Relaxed structures from a DFT study of CH3CN adsorbed on Cu(111)

They can include metastable forms and reference structures, such as a clean host or a free molecule. Learned potentials proposed many of the starting structures, and made any amorphous part.

A slab (C2Cu64H3N), relaxed in rev-vdW-DF2 with the first 32 atoms held:
70
Lattice="10.2041 0 0 -5.102 8.837 0 0 0 25" pbc="T T F"
Cu 1.276 0.736 6
Cu 3.826 0.736 6
Cu 6.378 0.736 6
Cu 8.929 0.736 6
Cu 0 2.946 6
Cu 2.551 2.946 6
Cu 5.102 2.946 6
Cu 7.653 2.946 6
Cu -1.276 5.155 6
Cu 1.275 5.155 6
Cu 3.826 5.155 6
Cu 6.378 5.155 6
Cu -2.551 7.364 6
Cu 0 7.364 6
Cu 2.551 7.364 6
Cu 5.102 7.364 6
Cu 0 0 8.083
Cu 2.551 0 8.083
Cu 5.102 0 8.083
Cu 7.653 0 8.083
Cu -1.276 2.209 8.083
Cu 1.275 2.209 8.083
Cu 3.826 2.209 8.083
Cu 6.378 2.209 8.083
Cu -2.551 4.418 8.083
Cu 0 4.418 8.083
Cu 2.551 4.418 8.083
Cu 5.102 4.418 8.083
Cu -3.827 6.628 8.083
Cu -1.276 6.628 8.083
Cu 1.276 6.628 8.083
Cu 3.826 6.628 8.083
Cu -0.033 1.493 10.148
Cu 2.518 1.492 10.145
Cu 7.62 1.492 10.144
Cu -1.308 3.704 10.141
Cu 1.24 3.704 10.139
Cu -2.58 5.911 10.141
Cu -0.034 5.911 10.146
Cu 2.514 5.91 10.139
Cu 5.069 5.91 10.144
Cu -1.307 8.117 10.142
Cu 1.241 8.118 10.141
Cu 3.792 8.119 10.148
Cu 5.067 1.511 10.18
Cu 3.808 3.692 10.177
Cu 6.327 3.693 10.179
Cu -3.86 8.12 10.15
Cu 3.768 0.735 12.187
Cu 6.355 0.735 12.19
Cu 1.229 0.757 12.214
Cu 8.894 0.756 12.212
Cu -0.041 2.97 12.214
Cu 2.478 2.964 12.184
Cu 7.644 2.965 12.189
Cu -1.312 5.179 12.209
Cu 1.232 5.18 12.207
Cu 3.773 5.209 12.183
Cu 6.35 5.207 12.185
Cu -2.591 7.387 12.215
Cu -0.04 7.384 12.209
Cu 2.509 7.387 12.214
Cu 5.061 7.394 12.214
Cu 5.065 2.966 12.338
N 4.98 3.056 14.283
C 4.839 3.205 15.424
C 4.636 3.419 16.839
H 3.977 4.286 16.991
H 4.17 2.533 17.293
H 5.598 3.611 17.335

A slab (C2Cu64H3N), relaxed in rev-vdW-DF2 with the first 32 atoms held:
70
Lattice="10.2041 0 0 -5.102 8.837 0 0 0 25" pbc="T T F"
Cu 1.276 0.736 6
Cu 3.826 0.736 6
Cu 6.378 0.736 6
Cu 8.929 0.736 6
Cu 0 2.946 6
Cu 2.551 2.946 6
Cu 5.102 2.946 6
Cu 7.653 2.946 6
Cu -1.276 5.155 6
Cu 1.275 5.155 6
Cu 3.826 5.155 6
Cu 6.378 5.155 6
Cu -2.551 7.364 6
Cu 0 7.364 6
Cu 2.551 7.364 6
Cu 5.102 7.364 6
Cu 0 0 8.083
Cu 2.551 0 8.083
Cu 5.102 0 8.083
Cu 7.653 0 8.083
Cu -1.276 2.209 8.083
Cu 1.275 2.209 8.083
Cu 3.826 2.209 8.083
Cu 6.378 2.209 8.083
Cu -2.551 4.418 8.083
Cu 0 4.418 8.083
Cu 2.551 4.418 8.083
Cu 5.102 4.418 8.083
Cu -3.827 6.628 8.083
Cu -1.276 6.628 8.083
Cu 1.276 6.628 8.083
Cu 3.826 6.628 8.083
Cu -0.032 1.492 10.144
Cu 2.522 1.492 10.142
Cu 5.068 1.492 10.146
Cu 7.616 1.492 10.138
Cu -1.309 3.701 10.148
Cu 3.795 3.697 10.141
Cu 6.343 3.7 10.142
Cu -2.583 5.91 10.145
Cu -0.033 5.911 10.148
Cu 2.519 5.909 10.143
Cu -1.308 8.121 10.142
Cu 1.239 8.124 10.138
Cu 1.242 3.701 10.15
Cu 5.068 5.93 10.18
Cu -3.877 8.111 10.182
Cu 3.808 8.111 10.174
Cu 1.249 0.786 12.188
Cu 3.791 0.76 12.21
Cu 6.335 0.761 12.207
Cu 8.877 0.792 12.178
Cu -0.041 2.975 12.214
Cu 2.512 2.968 12.215
Cu 5.064 2.965 12.21
Cu 7.612 2.968 12.215
Cu -1.31 5.175 12.213
Cu 1.23 5.175 12.214
Cu 3.77 5.152 12.185
Cu 6.356 5.154 12.193
Cu -2.562 7.383 12.194
Cu -0.04 7.389 12.215
Cu 2.476 7.382 12.176
Cu 5.069 7.384 12.342
N 4.799 7.484 14.282
C 4.348 7.651 15.338
H 2.783 8.471 16.442
C 3.703 7.891 16.609
H 3.44 6.937 17.087
H 4.367 8.457 17.277

A slab (C2Cu64H3N), relaxed in rev-vdW-DF2 with the first 32 atoms held:
70
Lattice="10.2041 0 0 -5.102 8.837 0 0 0 25" pbc="T T F"
Cu 1.276 0.736 6
Cu 3.826 0.736 6
Cu 6.378 0.736 6
Cu 8.929 0.736 6
Cu 0 2.946 6
Cu 2.551 2.946 6
Cu 5.102 2.946 6
Cu 7.653 2.946 6
Cu -1.276 5.155 6
Cu 1.275 5.155 6
Cu 3.826 5.155 6
Cu 6.378 5.155 6
Cu -2.551 7.364 6
Cu 0 7.364 6
Cu 2.551 7.364 6
Cu 5.102 7.364 6
Cu 0 0 8.083
Cu 2.551 0 8.083
Cu 5.102 0 8.083
Cu 7.653 0 8.083
Cu -1.276 2.209 8.083
Cu 1.275 2.209 8.083
Cu 3.826 2.209 8.083
Cu 6.378 2.209 8.083
Cu -2.551 4.418 8.083
Cu 0 4.418 8.083
Cu 2.551 4.418 8.083
Cu 5.102 4.418 8.083
Cu -3.827 6.628 8.083
Cu -1.276 6.628 8.083
Cu 1.276 6.628 8.083
Cu 3.826 6.628 8.083
Cu 2.519 1.484 10.147
Cu 1.239 3.702 10.141
Cu 6.336 3.706 10.138
Cu -0.022 5.908 10.133
Cu -3.852 8.122 10.147
Cu -1.293 8.111 10.13
Cu 1.25 8.111 10.133
Cu 3.791 8.122 10.141
Cu -0.037 1.494 10.153
Cu 5.068 1.495 10.156
Cu 7.615 1.506 10.159
Cu -1.323 3.698 10.159
Cu 3.804 3.698 10.172
Cu -2.587 5.909 10.156
Cu 2.551 5.891 10.185
Cu 5.077 5.903 10.172
Cu 3.763 0.725 12.199
Cu 6.339 0.721 12.199
Cu 1.218 0.769 12.222
Cu 8.872 0.777 12.215
Cu 5.028 2.849 12.237
Cu 2.462 2.942 12.182
Cu -0.065 2.974 12.216
Cu -1.282 5.196 12.199
Cu 1.233 5.176 12.209
Cu 6.423 5.266 12.236
Cu -2.573 7.424 12.199
Cu -0.032 7.383 12.207
Cu 2.511 7.39 12.209
Cu 5.06 7.442 12.182
Cu 7.568 2.995 12.264
Cu 3.783 5.18 12.323
N 5.036 4.458 13.666
C 6.123 3.829 13.812
H 7.674 2.836 14.96
C 6.784 3.456 15.113
H 7.073 4.383 15.634
H 6.057 2.911 15.735

A slab (C2Cu64H3N), relaxed in rev-vdW-DF2 with the first 32 atoms held:
70
Lattice="10.2041 0 0 -5.102 8.837 0 0 0 25" pbc="T T F"
Cu 1.276 0.736 6
Cu 3.826 0.736 6
Cu 6.378 0.736 6
Cu 8.929 0.736 6
Cu 0 2.946 6
Cu 2.551 2.946 6
Cu 5.102 2.946 6
Cu 7.653 2.946 6
Cu -1.276 5.155 6
Cu 1.275 5.155 6
Cu 3.826 5.155 6
Cu 6.378 5.155 6
Cu -2.551 7.364 6
Cu 0 7.364 6
Cu 2.551 7.364 6
Cu 5.102 7.364 6
Cu 0 0 8.083
Cu 2.551 0 8.083
Cu 5.102 0 8.083
Cu 7.653 0 8.083
Cu -1.276 2.209 8.083
Cu 1.275 2.209 8.083
Cu 3.826 2.209 8.083
Cu 6.378 2.209 8.083
Cu -2.551 4.418 8.083
Cu 0 4.418 8.083
Cu 2.551 4.418 8.083
Cu 5.102 4.418 8.083
Cu -3.827 6.628 8.083
Cu -1.276 6.628 8.083
Cu 1.276 6.628 8.083
Cu 3.826 6.628 8.083
Cu 2.518 1.493 10.143
Cu 5.066 1.496 10.137
Cu -1.306 3.702 10.142
Cu 1.247 3.701 10.141
Cu 3.792 3.702 10.146
Cu 6.339 3.703 10.136
Cu -2.585 5.91 10.148
Cu 2.52 5.907 10.142
Cu 5.068 5.91 10.143
Cu -3.859 8.119 10.146
Cu -1.309 8.12 10.148
Cu 1.243 8.117 10.143
Cu -0.051 1.483 10.182
Cu 7.634 1.484 10.171
Cu -0.033 5.91 10.15
Cu 3.792 8.14 10.183
Cu 1.263 0.755 12.196
Cu 3.786 0.761 12.216
Cu 6.303 0.752 12.172
Cu -0.026 2.995 12.185
Cu 2.516 2.969 12.21
Cu 5.06 2.97 12.207
Cu 7.601 3.004 12.168
Cu -1.316 5.185 12.213
Cu 1.237 5.177 12.214
Cu 3.789 5.174 12.211
Cu 6.336 5.177 12.216
Cu -2.586 7.384 12.213
Cu -0.046 7.384 12.213
Cu 2.496 7.363 12.189
Cu 5.079 7.365 12.197
Cu 8.896 0.754 12.347
N 8.566 0.999 14.283
C 8.025 1.402 15.227
H 6.384 2.486 15.895
C 7.262 1.97 16.316
H 7.871 2.697 16.871
H 6.921 1.182 17.002

A slab (C2Cu64H3N), relaxed in rev-vdW-DF2 with the first 32 atoms held:
70
Lattice="10.2041 0 0 -5.102 8.837 0 0 0 25" pbc="T T F"
Cu 1.276 0.736 6
Cu 3.826 0.736 6
Cu 6.378 0.736 6
Cu 8.929 0.736 6
Cu 0 2.946 6
Cu 2.551 2.946 6
Cu 5.102 2.946 6
Cu 7.653 2.946 6
Cu -1.276 5.155 6
Cu 1.275 5.155 6
Cu 3.826 5.155 6
Cu 6.378 5.155 6
Cu -2.551 7.364 6
Cu 0 7.364 6
Cu 2.551 7.364 6
Cu 5.102 7.364 6
Cu 0 0 8.083
Cu 2.551 0 8.083
Cu 5.102 0 8.083
Cu 7.653 0 8.083
Cu -1.276 2.209 8.083
Cu 1.275 2.209 8.083
Cu 3.826 2.209 8.083
Cu 6.378 2.209 8.083
Cu -2.551 4.418 8.083
Cu 0 4.418 8.083
Cu 2.551 4.418 8.083
Cu 5.102 4.418 8.083
Cu -3.827 6.628 8.083
Cu -1.276 6.628 8.083
Cu 1.276 6.628 8.083
Cu 3.826 6.628 8.083
Cu 2.523 1.486 10.147
Cu 1.243 3.698 10.148
Cu 3.804 3.703 10.14
Cu 5.058 5.908 10.136
Cu -3.869 8.112 10.133
Cu -1.308 8.122 10.146
Cu 1.249 8.124 10.141
Cu 3.786 8.111 10.132
Cu -0.035 1.498 10.158
Cu 5.076 1.491 10.154
Cu 7.628 1.514 10.178
Cu -1.299 3.702 10.165
Cu 6.375 3.693 10.18
Cu -2.572 5.905 10.16
Cu -0.035 5.906 10.154
Cu 2.496 5.901 10.165
Cu 1.256 0.727 12.2
Cu 8.887 0.709 12.186
Cu 3.797 0.762 12.216
Cu 6.338 0.762 12.207
Cu 0.038 2.89 12.227
Cu 2.543 2.955 12.196
Cu 5.067 2.971 12.209
Cu 3.762 5.172 12.209
Cu 6.29 5.207 12.185
Cu -1.352 5.282 12.241
Cu -2.613 7.42 12.201
Cu -0.037 7.418 12.19
Cu 2.495 7.373 12.206
Cu 5.044 7.382 12.209
Cu 7.626 2.964 12.331
Cu 1.183 5.155 12.262
N -1.361 3.689 13.697
C -0.26 4.293 13.83
H 1.377 5.174 14.95
C 0.424 4.66 15.12
H 0.606 3.738 15.695
H -0.245 5.314 15.7
